Relaxed surfaces of Co4Ni5 (I4/mmm)

Miller indices refer to the conventional cell with roughly a = 7.5 Å, c = 3.5 Å. A slab's termination, or an adsorbate's site, needn't be the most stable one. Unless it was free, the lattice is the bulk crystal's, which may come from another functional.

A (301) slab with H added as an adsorbate (20 Co, 1 H and 25 Ni atoms, net moment 55 μB), relaxed in r2SCAN with the first 27 atoms held:
46
Lattice="7.3859 0 0 3.6649 6.4125 0 0 0 22.1095" pbc="T T F"
Ni 2.449 1.421 5.822
Ni 4.912 1.419 5.794
Ni 7.378 1.412 5.816
Ni 3.669 3.561 5.794
Co 6.123 3.553 5.786
Ni 4.887 5.705 5.816
Co 9.778 5.674 5.821
Co 8.591 3.539 5.853
Co 7.336 5.702 5.853
Ni 2.461 0.002 7.807
Ni 4.92 0.008 7.794
Ni 1.223 2.136 7.807
Co 3.711 2.153 7.772
Co 6.142 2.17 7.76
Ni 2.448 4.268 7.794
Co 4.931 4.255 7.76
Co 7.355 4.268 7.754
Ni 11.045 6.409 7.818
Co 1.236 0.717 9.849
Co 3.688 0.745 9.805
Ni 6.164 0.73 9.816
Co 2.477 2.832 9.805
Ni 7.386 2.847 9.794
Co 4.928 2.86 9.76
Ni 3.692 4.989 9.816
Ni 6.137 5 9.794
Ni 8.607 4.995 9.805
Co 2.451 1.417 11.837
Ni 4.941 1.441 11.803
Ni 3.709 3.579 11.81
Ni 6.167 3.582 11.791
Ni 8.62 3.575 11.82
Co 4.894 5.736 11.846
Ni 7.381 5.722 11.814
Co 7.405 1.412 11.852
Co 9.856 5.716 11.856
Co 0.035 0.026 13.812
Ni 2.501 0.019 13.842
Co 4.972 0.029 13.751
Ni 3.72 2.145 13.783
Ni 6.174 2.148 13.792
Ni 1.257 2.152 13.809
Co 2.496 4.28 13.764
Ni 4.941 4.277 13.825
Co 7.448 4.303 13.821
H 6.137 5.005 14.765

A (301) slab with H added as an adsorbate (20 Co, 1 H and 25 Ni atoms, net moment 55.2 μB), relaxed in r2SCAN with the first 27 atoms held:
46
Lattice="7.3859 0 0 3.6649 6.4125 0 0 0 22.1095" pbc="T T F"
Ni 2.449 1.421 5.822
Ni 4.912 1.419 5.794
Ni 7.378 1.412 5.816
Ni 3.669 3.561 5.794
Co 6.123 3.553 5.786
Ni 4.887 5.705 5.816
Co 9.778 5.674 5.821
Co 8.591 3.539 5.853
Co 7.336 5.702 5.853
Ni 2.461 0.002 7.807
Ni 4.92 0.008 7.794
Ni 1.223 2.136 7.807
Co 3.711 2.153 7.772
Co 6.142 2.17 7.76
Ni 2.448 4.268 7.794
Co 4.931 4.255 7.76
Co 7.355 4.268 7.754
Ni 11.045 6.409 7.818
Co 1.236 0.717 9.849
Co 3.688 0.745 9.805
Ni 6.164 0.73 9.816
Co 2.477 2.832 9.805
Ni 7.386 2.847 9.794
Co 4.928 2.86 9.76
Ni 3.692 4.989 9.816
Ni 6.137 5 9.794
Ni 8.607 4.995 9.805
Co 2.452 1.418 11.831
Ni 4.938 1.432 11.804
Co 7.404 1.414 11.848
Ni 3.701 3.577 11.798
Ni 6.17 3.585 11.795
Ni 8.625 3.576 11.821
Co 4.901 5.737 11.85
Ni 7.378 5.721 11.812
Co 9.862 5.727 11.856
Co 0.047 0.032 13.809
Ni 2.492 0.02 13.849
Co 4.968 0.037 13.793
Ni 1.247 2.159 13.808
Ni 3.714 2.177 13.78
Ni 6.175 2.162 13.789
Co 2.495 4.288 13.752
Ni 4.927 4.284 13.789
Co 7.438 4.311 13.839
H 7.377 5.761 14.817

A (301) slab with H added as an adsorbate (20 Co, 1 H and 25 Ni atoms, net moment 55 μB), relaxed in r2SCAN with the first 27 atoms held:
46
Lattice="7.3859 0 0 3.6649 6.4125 0 0 0 22.1095" pbc="T T F"
Ni 2.449 1.421 5.822
Ni 4.912 1.419 5.794
Ni 7.378 1.412 5.816
Ni 3.669 3.561 5.794
Co 6.123 3.553 5.786
Ni 4.887 5.705 5.816
Co 9.778 5.674 5.821
Co 8.591 3.539 5.853
Co 7.336 5.702 5.853
Ni 2.461 0.002 7.807
Ni 4.92 0.008 7.794
Ni 1.223 2.136 7.807
Co 3.711 2.153 7.772
Co 6.142 2.17 7.76
Ni 2.448 4.268 7.794
Co 4.931 4.255 7.76
Co 7.355 4.268 7.754
Ni 11.045 6.409 7.818
Co 1.236 0.717 9.849
Co 3.688 0.745 9.805
Ni 6.164 0.73 9.816
Co 2.477 2.832 9.805
Ni 7.386 2.847 9.794
Co 4.928 2.86 9.76
Ni 3.692 4.989 9.816
Ni 6.137 5 9.794
Ni 8.607 4.995 9.805
Co 2.446 1.426 11.836
Ni 4.938 1.445 11.8
Ni 3.696 3.576 11.798
Ni 6.156 3.587 11.801
Ni 8.631 3.573 11.822
Ni 7.375 5.721 11.814
Co 7.404 1.404 11.857
Co 4.892 5.735 11.854
Co 9.853 5.722 11.85
Co 4.955 0.033 13.748
Ni 2.506 0.018 13.812
Ni 3.718 2.144 13.782
Ni 6.176 2.15 13.793
Ni 1.253 2.164 13.812
Co 2.492 4.299 13.789
Ni 4.957 4.273 13.825
Co 7.43 4.311 13.783
Co 0.039 0.027 13.855
H 3.798 4.94 14.809

A (301) slab with O added as an adsorbate (20 Co, 25 Ni and 1 O atoms, net moment 56.2 μB), relaxed in r2SCAN with the first 27 atoms held:
46
Lattice="7.3859 0 0 3.6649 6.4125 0 0 0 22.1095" pbc="T T F"
Ni 2.449 1.421 5.822
Ni 4.912 1.419 5.794
Ni 7.378 1.412 5.816
Ni 3.669 3.561 5.794
Co 6.123 3.553 5.786
Ni 4.887 5.705 5.816
Co 9.778 5.674 5.821
Co 8.591 3.539 5.853
Co 7.336 5.702 5.853
Ni 2.461 0.002 7.807
Ni 4.92 0.008 7.794
Ni 1.223 2.136 7.807
Co 3.711 2.153 7.772
Co 6.142 2.17 7.76
Ni 2.448 4.268 7.794
Co 4.931 4.255 7.76
Co 7.355 4.268 7.754
Ni 11.045 6.409 7.818
Co 1.236 0.717 9.849
Co 3.688 0.745 9.805
Ni 6.164 0.73 9.816
Co 2.477 2.832 9.805
Ni 7.386 2.847 9.794
Co 4.928 2.86 9.76
Ni 3.692 4.989 9.816
Ni 6.137 5 9.794
Ni 8.607 4.995 9.805
Co 2.461 1.428 11.827
Ni 4.948 1.426 11.811
Co 7.417 1.407 11.846
Ni 3.694 3.588 11.81
Ni 6.164 3.577 11.772
Ni 8.649 3.586 11.82
Co 4.902 5.741 11.846
Ni 7.405 5.729 11.82
Co 9.878 5.732 11.854
Co 7.374 4.279 13.743
Ni 2.511 0.031 13.802
Ni 1.273 2.164 13.802
Ni 3.722 2.159 13.773
Ni 6.185 2.2 13.772
Ni 4.979 4.277 13.772
Co 4.933 0.044 13.855
Co 0.108 0.063 13.877
Co 2.486 4.26 13.854
O 9.867 5.725 14.995

A (301) slab with O added as an adsorbate (20 Co, 25 Ni and 1 O atoms, net moment 56 μB), relaxed in r2SCAN with the first 27 atoms held:
46
Lattice="7.3859 0 0 3.6649 6.4125 0 0 0 22.1095" pbc="T T F"
Ni 2.449 1.421 5.822
Ni 4.912 1.419 5.794
Ni 7.378 1.412 5.816
Ni 3.669 3.561 5.794
Co 6.123 3.553 5.786
Ni 4.887 5.705 5.816
Co 9.778 5.674 5.821
Co 8.591 3.539 5.853
Co 7.336 5.702 5.853
Ni 2.461 0.002 7.807
Ni 4.92 0.008 7.794
Ni 1.223 2.136 7.807
Co 3.711 2.153 7.772
Co 6.142 2.17 7.76
Ni 2.448 4.268 7.794
Co 4.931 4.255 7.76
Co 7.355 4.268 7.754
Ni 11.045 6.409 7.818
Co 1.236 0.717 9.849
Co 3.688 0.745 9.805
Ni 6.164 0.73 9.816
Co 2.477 2.832 9.805
Ni 7.386 2.847 9.794
Co 4.928 2.86 9.76
Ni 3.692 4.989 9.816
Ni 6.137 5 9.794
Ni 8.607 4.995 9.805
Co 2.449 1.433 11.823
Ni 4.94 1.447 11.791
Co 7.406 1.394 11.844
Ni 3.695 3.585 11.81
Ni 6.151 3.588 11.799
Ni 8.635 3.571 11.813
Ni 7.379 5.719 11.805
Co 4.893 5.734 11.864
Co 9.869 5.717 11.869
Co 4.951 0.05 13.74
Ni 2.53 0.044 13.8
Ni 3.715 2.128 13.765
Ni 1.247 2.15 13.789
Ni 6.182 2.157 13.774
Co 7.419 4.299 13.769
Co 0.052 0.07 13.94
Ni 4.991 4.267 13.872
Co 9.8 4.304 13.854
O 3.693 4.968 15.004

A (301) slab (16 Co and 20 Ni atoms, net moment 41.8 μB), relaxed in RPBE:
36
Lattice="7.5273 0 0 3.7441 6.5302 0 0 0 20.2164" pbc="T T F"
Ni 5.012 1.447 7.047
Ni 3.748 3.628 7.047
Ni 2.501 1.449 7.079
Ni 7.517 1.452 7.065
Co 6.252 3.622 7.06
Co 8.756 3.639 7.081
Ni 4.999 5.799 7.065
Co 7.513 5.786 7.081
Co 9.986 5.785 7.076
Co 6.258 2.212 9.05
Co 5.032 4.329 9.05
Co 7.507 4.349 9.028
Ni 0.002 0.001 9.102
Ni 5.015 0.009 9.073
Co 3.79 2.196 9.07
Ni 8.778 2.188 9.098
Ni 2.502 4.346 9.073
Ni 6.264 6.527 9.098
Ni 6.273 0.738 11.143
Co 4.985 2.888 11.146
Ni 7.525 2.896 11.119
Ni 3.76 5.075 11.143
Ni 6.256 5.088 11.119
Ni 8.773 5.083 11.115
Co 1.268 0.735 11.188
Co 3.744 0.755 11.167
Co 2.517 2.872 11.167
Co 7.546 1.445 13.136
Ni 6.275 3.635 13.137
Co 5.007 5.828 13.136
Co 10.061 5.829 13.14
Co 2.523 1.462 13.157
Ni 5.027 1.456 13.169
Ni 3.764 3.637 13.169
Ni 8.786 3.632 13.151
Ni 7.521 5.815 13.151

A (301) slab with H added as an adsorbate (16 Co, 1 H and 20 Ni atoms, net moment 42.2 μB), relaxed in RPBE with the first 18 atoms held:
37
Lattice="7.5273 0 0 3.7441 6.5302 0 0 0 20.2164" pbc="T T F"
Ni 2.501 1.449 5.829
Ni 5.012 1.447 5.797
Ni 7.517 1.452 5.815
Ni 3.748 3.628 5.797
Co 6.252 3.622 5.81
Co 8.756 3.639 5.831
Ni 4.999 5.799 5.815
Co 7.513 5.786 5.831
Co 9.986 5.785 5.826
Ni 5.015 0.009 7.823
Co 3.79 2.196 7.82
Co 6.258 2.212 7.8
Ni 8.778 2.188 7.848
Ni 2.502 4.346 7.823
Co 5.032 4.329 7.8
Co 7.507 4.349 7.778
Ni 6.264 6.527 7.848
Ni 0.002 0.001 7.852
Co 1.265 0.733 9.931
Co 3.741 0.748 9.916
Ni 6.268 0.737 9.887
Co 2.51 2.874 9.916
Co 4.985 2.888 9.892
Ni 7.521 2.895 9.861
Ni 3.757 5.071 9.887
Ni 6.253 5.085 9.861
Ni 8.771 5.082 9.858
Co 7.542 1.431 11.877
Co 2.524 1.463 11.893
Ni 5.022 1.454 11.91
Ni 3.76 3.634 11.91
Ni 6.264 3.629 11.911
Ni 8.785 3.626 11.93
Co 4.992 5.831 11.877
Ni 7.515 5.818 11.93
Co 10.069 5.833 11.882
H 7.523 4.359 12.837

A (301) slab with H added as an adsorbate (16 Co, 1 H and 20 Ni atoms, net moment 42.2 μB), relaxed in RPBE with the first 18 atoms held:
37
Lattice="7.5273 0 0 3.7441 6.5302 0 0 0 20.2164" pbc="T T F"
Ni 2.501 1.449 5.829
Ni 5.012 1.447 5.797
Ni 7.517 1.452 5.815
Ni 3.748 3.628 5.797
Co 6.252 3.622 5.81
Co 8.756 3.639 5.831
Ni 4.999 5.799 5.815
Co 7.513 5.786 5.831
Co 9.986 5.785 5.826
Ni 5.015 0.009 7.823
Co 3.79 2.196 7.82
Co 6.258 2.212 7.8
Ni 8.778 2.188 7.848
Ni 2.502 4.346 7.823
Co 5.032 4.329 7.8
Co 7.507 4.349 7.778
Ni 6.264 6.527 7.848
Ni 0.002 0.001 7.852
Co 1.266 0.734 9.931
Ni 6.272 0.739 9.889
Co 3.743 0.762 9.9
Co 2.516 2.878 9.912
Co 4.986 2.887 9.896
Ni 7.523 2.899 9.864
Ni 3.758 5.079 9.894
Ni 6.262 5.094 9.874
Ni 8.774 5.086 9.858
Co 2.511 1.469 11.894
Ni 5.027 1.464 11.944
Co 7.557 1.45 11.875
Ni 3.764 3.64 11.911
Ni 6.274 3.636 11.882
Ni 8.786 3.624 11.893
Co 5.003 5.824 11.879
Ni 7.513 5.812 11.926
Co 10.07 5.828 11.911
H 5.001 0.004 12.86

A (301) slab with H added as an adsorbate (16 Co, 1 H and 20 Ni atoms, net moment 42.2 μB), relaxed in RPBE with the first 18 atoms held:
37
Lattice="7.5273 0 0 3.7441 6.5302 0 0 0 20.2164" pbc="T T F"
Ni 2.501 1.449 5.829
Ni 5.012 1.447 5.797
Ni 7.517 1.452 5.815
Ni 3.748 3.628 5.797
Co 6.252 3.622 5.81
Co 8.756 3.639 5.831
Ni 4.999 5.799 5.815
Co 7.513 5.786 5.831
Co 9.986 5.785 5.826
Ni 5.015 0.009 7.823
Co 3.79 2.196 7.82
Co 6.258 2.212 7.8
Ni 8.778 2.188 7.848
Ni 2.502 4.346 7.823
Co 5.032 4.329 7.8
Co 7.507 4.349 7.778
Ni 6.264 6.527 7.848
Ni 0.002 0.001 7.852
Co 1.266 0.735 9.933
Ni 6.272 0.736 9.884
Co 3.743 0.758 9.905
Co 2.515 2.871 9.918
Co 4.984 2.89 9.888
Ni 7.524 2.898 9.862
Ni 3.764 5.077 9.894
Ni 6.252 5.087 9.86
Ni 8.765 5.088 9.873
Co 7.54 1.448 11.871
Co 2.521 1.462 11.922
Ni 5.036 1.46 11.906
Ni 3.762 3.634 11.909
Ni 6.273 3.623 11.875
Ni 8.79 3.624 11.893
Co 4.999 5.828 11.906
Ni 7.532 5.804 11.924
Co 10.063 5.824 11.88
H 6.305 6.494 12.88

A (301) slab with OH added as an adsorbate (16 Co, 1 H, 20 Ni and 1 O atoms, net moment 42.8 μB), relaxed in RPBE with the first 18 atoms held:
38
Lattice="7.5273 0 0 3.7441 6.5302 0 0 0 20.2164" pbc="T T F"
Ni 2.501 1.449 5.829
Ni 5.012 1.447 5.797
Ni 7.517 1.452 5.815
Ni 3.748 3.628 5.797
Co 6.252 3.622 5.81
Co 8.756 3.639 5.831
Ni 4.999 5.799 5.815
Co 7.513 5.786 5.831
Co 9.986 5.785 5.826
Ni 5.015 0.009 7.823
Co 3.79 2.196 7.82
Co 6.258 2.212 7.8
Ni 8.778 2.188 7.848
Ni 2.502 4.346 7.823
Co 5.032 4.329 7.8
Co 7.507 4.349 7.778
Ni 6.264 6.527 7.848
Ni 0.002 0.001 7.852
Ni 6.283 0.732 9.909
Co 3.749 0.75 9.893
Co 2.515 2.879 9.893
Co 4.997 2.895 9.881
Ni 7.525 2.885 9.864
Ni 3.759 5.087 9.909
Ni 6.245 5.093 9.864
Ni 8.782 5.088 9.857
Co 1.263 0.732 9.955
Co 2.551 1.478 11.868
Ni 5 1.475 11.895
Co 7.553 1.492 11.947
Ni 3.766 3.605 11.895
Ni 6.275 3.636 11.874
Ni 8.785 3.631 11.882
Co 5.051 5.81 11.947
Ni 7.519 5.815 11.882
Co 9.993 5.79 11.945
O 0.007 0.004 13.323
H 11.256 6.522 14.293

A (301) slab with OH added as an adsorbate (16 Co, 1 H, 20 Ni and 1 O atoms, net moment 42.7 μB), relaxed in RPBE with the first 18 atoms held:
38
Lattice="7.5273 0 0 3.7441 6.5302 0 0 0 20.2164" pbc="T T F"
Ni 2.501 1.449 5.829
Ni 5.012 1.447 5.797
Ni 7.517 1.452 5.815
Ni 3.748 3.628 5.797
Co 6.252 3.622 5.81
Co 8.756 3.639 5.831
Ni 4.999 5.799 5.815
Co 7.513 5.786 5.831
Co 9.986 5.785 5.826
Ni 5.015 0.009 7.823
Co 3.79 2.196 7.82
Co 6.258 2.212 7.8
Ni 8.778 2.188 7.848
Ni 2.502 4.346 7.823
Co 5.032 4.329 7.8
Co 7.507 4.349 7.778
Ni 6.264 6.527 7.848
Ni 0.002 0.001 7.852
Ni 6.272 0.738 9.874
Co 3.733 0.76 9.919
Co 2.519 2.875 9.902
Co 4.98 2.902 9.88
Ni 7.526 2.906 9.854
Ni 3.77 5.081 9.888
Ni 6.251 5.101 9.876
Ni 8.757 5.097 9.879
Co 1.276 0.735 9.953
Ni 5.057 1.474 11.891
Co 7.517 1.467 11.855
Ni 3.768 3.626 11.899
Ni 6.276 3.605 11.861
Ni 8.8 3.615 11.881
Co 10.071 5.822 11.869
Co 2.511 1.48 11.972
Co 4.944 5.825 11.967
Ni 7.596 5.782 11.958
O 6.284 6.494 13.317
H 6.298 6.472 14.287

A (301) slab with OH added as an adsorbate (16 Co, 1 H, 20 Ni and 1 O atoms, net moment 42.8 μB), relaxed in RPBE with the first 18 atoms held:
38
Lattice="7.5273 0 0 3.7441 6.5302 0 0 0 20.2164" pbc="T T F"
Ni 2.501 1.449 5.829
Ni 5.012 1.447 5.797
Ni 7.517 1.452 5.815
Ni 3.748 3.628 5.797
Co 6.252 3.622 5.81
Co 8.756 3.639 5.831
Ni 4.999 5.799 5.815
Co 7.513 5.786 5.831
Co 9.986 5.785 5.826
Ni 5.015 0.009 7.823
Co 3.79 2.196 7.82
Co 6.258 2.212 7.8
Ni 8.778 2.188 7.848
Ni 2.502 4.346 7.823
Co 5.032 4.329 7.8
Co 7.507 4.349 7.778
Ni 6.264 6.527 7.848
Ni 0.002 0.001 7.852
Ni 8.774 5.083 9.839
Ni 6.287 0.743 9.888
Co 3.737 0.759 9.913
Co 2.517 2.864 9.913
Co 4.988 2.89 9.874
Ni 7.527 2.886 9.866
Ni 3.772 5.084 9.888
Ni 6.248 5.094 9.866
Co 1.272 0.736 9.966
Co 10.02 5.805 11.849
Ni 5.032 1.465 11.901
Co 7.513 1.474 11.946
Ni 3.774 3.636 11.901
Ni 6.272 3.633 11.871
Ni 8.787 3.67 11.869
Co 5.016 5.784 11.946
Ni 7.555 5.797 11.869
Co 2.579 1.494 11.968
O 1.266 0.733 13.324
H 1.243 0.719 14.294
